Relaxed structures from a DFT study of GeH2 adsorbed on hydroxylated α-Al2O3(0001), with 15.3 bridging OH per nm²

They can include metastable forms and reference structures, such as a clean host or a free molecule. Learned potentials proposed many of the starting structures, and made any amorphous part.

The free adsorbate (GeH2), relaxed in r2SCAN+rVV10:
3
GeH2
Ge 0.237 0.664 0.24
H -1.054 -0.22 0.491
H 0.817 -0.444 -0.732

A slab (Al49GeH23O84), relaxed in r2SCAN+rVV10 with the first 35 atoms held:
157
Lattice="12.5758 0 0 -6.2879 10.891 0 0 0 24" pbc="T T F"
Al 0.001 0 5
Al 8.085 1.556 5
Al 3.594 3.112 5
Al -0.897 4.668 5
Al 7.187 6.224 5
Al 2.696 7.78 5
Al -1.796 9.335 5
O 11.002 0.59 5.137
O 1.299 1.069 5.137
O 3.871 1.453 5.137
O 6.511 2.146 5.137
O 9.383 2.625 5.137
O -0.621 3.009 5.137
O 2.019 3.702 5.137
O 4.892 4.181 5.137
O 7.464 4.565 5.137
O -2.472 5.258 5.137
O 0.401 5.737 5.137
O 2.972 6.121 5.137
O 5.612 6.814 5.137
O -4.091 7.293 5.137
O -1.519 7.677 5.137
O 1.121 8.369 5.137
O 3.994 8.848 5.137
O 6.565 9.233 5.137
O -3.37 9.925 5.137
O -0.498 10.404 5.137
O 2.074 10.789 5.137
Al 5.391 1.038 6.002
Al 0.899 2.594 6.002
Al 8.984 4.149 6.002
Al 4.492 5.705 6.002
Al 0.001 7.261 6.002
Al -4.49 8.817 6.002
Al 3.594 10.373 6.002
Al 2.695 0.52 6.28
Al 10.779 2.075 6.28
Al 6.289 3.632 6.282
Al 1.798 5.187 6.281
Al -2.695 6.741 6.282
Al 5.39 8.298 6.282
Al 0.901 9.854 6.28
O 4.276 0.064 7.281
O 6.787 0.557 7.279
O 9.597 0.932 7.278
O -0.218 1.622 7.277
O 2.298 2.115 7.277
O 5.104 2.486 7.281
O 7.868 3.177 7.28
O 10.381 3.672 7.277
O 0.614 4.045 7.278
O 3.377 4.732 7.279
O 5.891 5.226 7.279
O 8.7 5.602 7.28
O -1.114 6.29 7.28
O 1.4 6.783 7.278
O 4.209 7.155 7.279
O 6.972 7.845 7.282
O -3.092 8.342 7.282
O -0.281 8.714 7.279
O 2.479 9.4 7.28
O 4.992 9.893 7.276
O -4.772 10.268 7.283
Al 12.572 -0.001 8.149
Al -1.792 9.335 8.139
Al 8.087 1.555 8.153
Al 3.592 3.112 8.153
Al -0.899 4.668 8.153
Al 7.188 6.222 8.155
Al 2.699 7.777 8.153
Al 5.391 1.04 8.608
Al 0.891 2.601 8.606
Al 8.98 4.149 8.613
Al 4.491 5.702 8.615
Al 0.004 7.258 8.611
Al -4.493 8.819 8.616
Al 3.589 10.371 8.613
O 8.359 0.119 9.465
O 11.183 0.475 9.466
O 1.099 0.967 9.451
O 3.864 1.656 9.47
O 6.698 2.032 9.463
O 9.198 2.518 9.465
O -0.625 3.233 9.461
O 2.206 3.586 9.463
O 4.705 4.066 9.465
O 7.464 4.79 9.466
O -2.289 5.146 9.468
O 0.216 5.63 9.465
O 2.972 6.341 9.463
O 5.798 6.7 9.468
O 8.302 7.192 9.471
O -1.524 7.897 9.454
O 1.307 8.256 9.466
O 3.81 8.741 9.466
O 6.563 9.456 9.462
O -3.176 9.826 9.487
O -0.687 10.302 9.478
Al 2.653 0.532 10.362
Al 10.781 2.073 10.389
Al 6.294 3.628 10.394
Al 1.801 5.181 10.391
Al -2.696 6.736 10.395
Al 5.392 8.295 10.392
Al 0.913 9.849 10.399
Al 12.549 0.016 10.724
Al 8.067 1.575 10.724
Al 3.576 3.128 10.729
Al -0.919 4.687 10.724
Al 7.163 6.242 10.731
Al 2.677 7.796 10.725
Al -1.794 9.322 10.693
O 5.123 2.638 11.539
O 6.929 0.447 11.603
H 4.892 0.645 11.559
O 9.605 1.097 11.566
O -0.423 1.541 11.621
O 2.447 1.988 11.581
H 0.327 2.159 11.642
O 7.664 3.095 11.626
O -2.047 3.556 11.606
O 0.622 4.208 11.567
O 3.169 4.646 11.627
O 6.032 5.108 11.602
O 8.707 5.777 11.574
O -1.321 6.21 11.622
O 1.548 6.664 11.606
O 4.217 7.321 11.568
O 6.764 7.766 11.628
O -2.93 8.244 11.614
O -0.265 8.87 11.554
O 2.279 9.32 11.626
O 5.144 9.777 11.612
O -4.755 10.447 11.55
O 4.157 0 11.685
H 8.418 3.708 11.657
H 3.925 5.256 11.659
H -0.567 6.822 11.652
H 7.515 8.382 11.656
H 3.031 9.934 11.655
H -1.671 3.279 12.445
H 1.921 6.392 12.448
H 5.526 9.502 12.449
H 7.262 0.179 12.463
H 9.775 1.333 12.477
H 2.68 1.77 12.491
H 5.28 2.724 12.481
H 0.791 4.452 12.476
H 6.372 4.82 12.452
H 8.875 6.019 12.484
H 4.385 7.566 12.477
H -2.557 7.978 12.46
H -0.15 9.068 12.487
H -4.596 10.686 12.473
Ge -2.104 10.668 13.733
H 2.624 0.129 13.856
H 4.553 1.319 13.896

A slab (Al49GeH23O84), relaxed in r2SCAN+rVV10 with the first 35 atoms held:
157
Lattice="12.5758 0 0 -6.2879 10.891 0 0 0 24" pbc="T T F"
Al 0.001 0 5
Al 8.085 1.556 5
Al 3.594 3.112 5
Al -0.897 4.668 5
Al 7.187 6.224 5
Al 2.696 7.78 5
Al -1.796 9.335 5
O 11.002 0.59 5.137
O 1.299 1.069 5.137
O 3.871 1.453 5.137
O 6.511 2.146 5.137
O 9.383 2.625 5.137
O -0.621 3.009 5.137
O 2.019 3.702 5.137
O 4.892 4.181 5.137
O 7.464 4.565 5.137
O -2.472 5.258 5.137
O 0.401 5.737 5.137
O 2.972 6.121 5.137
O 5.612 6.814 5.137
O -4.091 7.293 5.137
O -1.519 7.677 5.137
O 1.121 8.369 5.137
O 3.994 8.848 5.137
O 6.565 9.233 5.137
O -3.37 9.925 5.137
O -0.498 10.404 5.137
O 2.074 10.789 5.137
Al 5.391 1.038 6.002
Al 0.899 2.594 6.002
Al 8.984 4.149 6.002
Al 4.492 5.705 6.002
Al 0.001 7.261 6.002
Al -4.49 8.817 6.002
Al 3.594 10.373 6.002
Al 2.695 0.52 6.28
Al 10.779 2.075 6.28
Al 6.289 3.632 6.282
Al 1.798 5.187 6.281
Al -2.694 6.741 6.281
Al 5.39 8.298 6.282
Al 0.901 9.854 6.28
O 4.275 0.065 7.281
O 6.787 0.557 7.278
O 9.597 0.932 7.278
O -0.218 1.622 7.277
O 2.298 2.115 7.278
O 5.104 2.487 7.281
O 7.869 3.177 7.279
O 10.381 3.671 7.277
O 0.614 4.045 7.278
O 3.378 4.733 7.28
O 5.891 5.226 7.279
O 8.7 5.602 7.279
O -1.114 6.289 7.28
O 1.4 6.782 7.278
O 4.209 7.156 7.279
O 6.972 7.845 7.282
O -3.092 8.342 7.282
O -0.282 8.713 7.278
O 2.479 9.4 7.28
O 4.992 9.893 7.277
O -4.772 10.268 7.282
Al 12.573 -0.001 8.149
Al -1.791 9.335 8.139
Al 8.086 1.555 8.151
Al 3.592 3.113 8.154
Al -0.899 4.667 8.152
Al 7.188 6.223 8.154
Al 2.699 7.777 8.153
Al 5.391 1.04 8.608
Al 0.892 2.601 8.607
Al 8.98 4.149 8.613
Al 4.491 5.704 8.614
Al 0.004 7.257 8.611
Al -4.493 8.818 8.616
Al 3.589 10.371 8.614
O 8.357 0.119 9.464
O 11.184 0.475 9.466
O 1.101 0.965 9.45
O 3.868 1.66 9.473
O 6.697 2.036 9.459
O 9.198 2.518 9.464
O -0.624 3.233 9.462
O 2.207 3.589 9.462
O 4.706 4.068 9.467
O 7.464 4.79 9.465
O -2.289 5.144 9.467
O 0.215 5.63 9.465
O 2.973 6.342 9.464
O 5.798 6.701 9.468
O 8.301 7.19 9.469
O -1.526 7.894 9.453
O 1.307 8.256 9.465
O 3.81 8.742 9.466
O 6.566 9.457 9.465
O -3.178 9.826 9.486
O -0.69 10.299 9.474
Al 2.662 0.533 10.36
Al 10.779 2.071 10.389
Al 6.294 3.628 10.392
Al 1.801 5.183 10.39
Al -2.697 6.733 10.395
Al 5.393 8.296 10.393
Al 0.911 9.847 10.4
Al 12.552 0.017 10.724
Al 8.066 1.574 10.721
Al 3.579 3.132 10.732
Al -0.919 4.686 10.723
Al 7.163 6.242 10.728
Al 2.677 7.799 10.726
Al -1.797 9.315 10.693
O 6.911 0.452 11.576
H 4.942 0.597 11.571
O 9.603 1.095 11.564
O -0.423 1.542 11.619
O 2.438 1.994 11.566
H 0.322 2.167 11.633
O 5.121 2.645 11.553
O 7.662 3.092 11.626
O -2.049 3.555 11.605
O 0.621 4.21 11.57
O 3.169 4.648 11.63
O 6.034 5.109 11.603
O 8.706 5.773 11.573
O -1.323 6.208 11.622
O 1.548 6.665 11.605
O 4.217 7.323 11.57
O 6.765 7.765 11.628
O -2.938 8.239 11.606
O -0.267 8.87 11.554
O 2.274 9.32 11.625
O 5.149 9.779 11.614
O -4.751 10.454 11.561
H 8.416 3.705 11.658
H 3.923 5.261 11.661
H -0.571 6.824 11.653
H 7.519 8.377 11.656
H 3.019 9.943 11.66
O -2.121 10.886 11.677
H -1.675 3.277 12.444
H 6.385 4.827 12.45
H 1.921 6.396 12.447
H 7.149 0.231 12.48
H 9.767 1.324 12.478
H 2.589 1.787 12.496
H 5.305 2.773 12.483
H 0.781 4.471 12.476
H 8.876 6.019 12.482
H 4.382 7.574 12.478
H -2.575 7.993 12.462
H -0.157 9.076 12.485
H 5.531 9.503 12.45
H -4.61 10.696 12.486
Ge -2.423 10.878 13.703
H 5.223 0.779 13.925
H -1.713 9.469 13.896

A slab (Al49GeH23O84), relaxed in r2SCAN+rVV10 with the first 35 atoms held:
157
Lattice="12.5758 0 0 -6.2879 10.891 0 0 0 24" pbc="T T F"
Al 0.001 0 5
Al 8.085 1.556 5
Al 3.594 3.112 5
Al -0.897 4.668 5
Al 7.187 6.224 5
Al 2.696 7.78 5
Al -1.796 9.335 5
O 11.002 0.59 5.137
O 1.299 1.069 5.137
O 3.871 1.453 5.137
O 6.511 2.146 5.137
O 9.383 2.625 5.137
O -0.621 3.009 5.137
O 2.019 3.702 5.137
O 4.892 4.181 5.137
O 7.464 4.565 5.137
O -2.472 5.258 5.137
O 0.401 5.737 5.137
O 2.972 6.121 5.137
O 5.612 6.814 5.137
O -4.091 7.293 5.137
O -1.519 7.677 5.137
O 1.121 8.369 5.137
O 3.994 8.848 5.137
O 6.565 9.233 5.137
O -3.37 9.925 5.137
O -0.498 10.404 5.137
O 2.074 10.789 5.137
Al 5.391 1.038 6.002
Al 0.899 2.594 6.002
Al 8.984 4.149 6.002
Al 4.492 5.705 6.002
Al 0.001 7.261 6.002
Al -4.49 8.817 6.002
Al 3.594 10.373 6.002
Al 2.695 0.519 6.28
Al 10.78 2.075 6.282
Al 6.289 3.631 6.281
Al 1.797 5.186 6.282
Al -2.694 6.742 6.282
Al 5.392 8.299 6.28
Al 0.898 9.855 6.279
O 4.273 0.066 7.277
O 6.789 0.559 7.277
O 9.595 0.93 7.281
O -0.216 1.621 7.28
O 2.297 2.116 7.277
O 5.105 2.49 7.278
O 7.869 3.176 7.279
O 10.382 3.67 7.279
O 0.615 4.046 7.279
O 3.378 4.734 7.28
O 5.891 5.227 7.278
O 8.701 5.599 7.278
O -1.112 6.289 7.281
O 1.399 6.786 7.282
O 4.21 7.158 7.279
O 6.971 7.844 7.28
O -3.092 8.338 7.276
O -0.28 8.712 7.283
O 2.479 9.399 7.28
O 4.991 9.892 7.279
O -4.776 10.267 7.278
Al 2.7 7.779 8.139
Al -1.8 9.334 8.149
Al 0.003 -0.001 8.152
Al 8.083 1.556 8.153
Al 3.592 3.112 8.152
Al -0.897 4.667 8.155
Al 7.191 6.221 8.153
Al 5.382 1.046 8.606
Al 0.896 2.594 8.613
Al 8.983 4.146 8.614
Al 4.495 5.702 8.611
Al -0.002 7.263 8.616
Al -4.495 8.815 8.613
Al 3.594 10.375 8.608
O 8.356 0.1 9.47
O 11.19 0.477 9.463
O 1.114 0.963 9.465
O 3.867 1.678 9.461
O 6.697 2.03 9.463
O 9.197 2.51 9.465
O -0.62 3.234 9.466
O 2.202 3.59 9.467
O 4.707 4.074 9.465
O 7.464 4.785 9.463
O -2.286 5.144 9.468
O 0.218 5.636 9.471
O 2.967 6.341 9.454
O 5.799 6.701 9.466
O 8.301 7.185 9.465
O -1.521 7.9 9.462
O 1.315 8.27 9.486
O 3.804 8.746 9.478
O 6.563 9.454 9.465
O -3.189 9.81 9.466
O -0.698 10.302 9.45
Al 2.696 0.517 10.389
Al 10.785 2.072 10.394
Al 6.293 3.626 10.39
Al 1.796 5.18 10.395
Al -2.692 6.739 10.391
Al 5.405 8.294 10.399
Al 0.857 9.867 10.362
Al 12.558 0.02 10.724
Al 8.067 1.572 10.729
Al 3.573 3.131 10.724
Al -0.921 4.685 10.73
Al 7.168 6.24 10.725
Al 2.697 7.767 10.693
Al -1.823 9.351 10.724
O 9.614 1.081 11.539
O 6.938 0.432 11.58
H 4.819 0.603 11.641
O -0.42 1.539 11.626
O 2.444 2 11.606
O 5.114 2.652 11.567
O 7.661 3.09 11.627
O 10.523 3.552 11.602
O 0.623 4.221 11.574
O 3.17 4.654 11.622
O 6.04 5.109 11.605
O 8.709 5.765 11.568
O -1.321 6.21 11.628
O 1.561 6.689 11.614
O 4.227 7.314 11.553
O 6.77 7.764 11.626
O -2.94 8.221 11.612
O -0.264 8.891 11.551
O 5.133 9.782 11.602
H 3.094 9.982 11.56
O -4.767 10.432 11.566
O -2.219 10.876 11.62
H 0.333 2.152 11.657
H 8.417 3.7 11.659
H 3.925 5.267 11.651
H -0.569 6.825 11.656
H 7.522 8.378 11.655
O 2.36 9.335 11.685
H 2.821 1.723 12.444
H 6.413 4.836 12.447
H -2.558 7.946 12.449
H 7.168 0.215 12.491
H 9.772 1.166 12.48
H 5.282 2.898 12.476
H -1.712 3.264 12.451
H 0.791 4.463 12.484
H 8.877 6.01 12.477
H 1.932 6.425 12.461
H 4.345 7.507 12.486
H -0.107 9.135 12.472
H 5.466 9.514 12.462
H -4.599 10.669 12.477
Ge 2.385 9.108 13.733
H 0.832 9.489 13.854
H 2.782 10.643 13.9
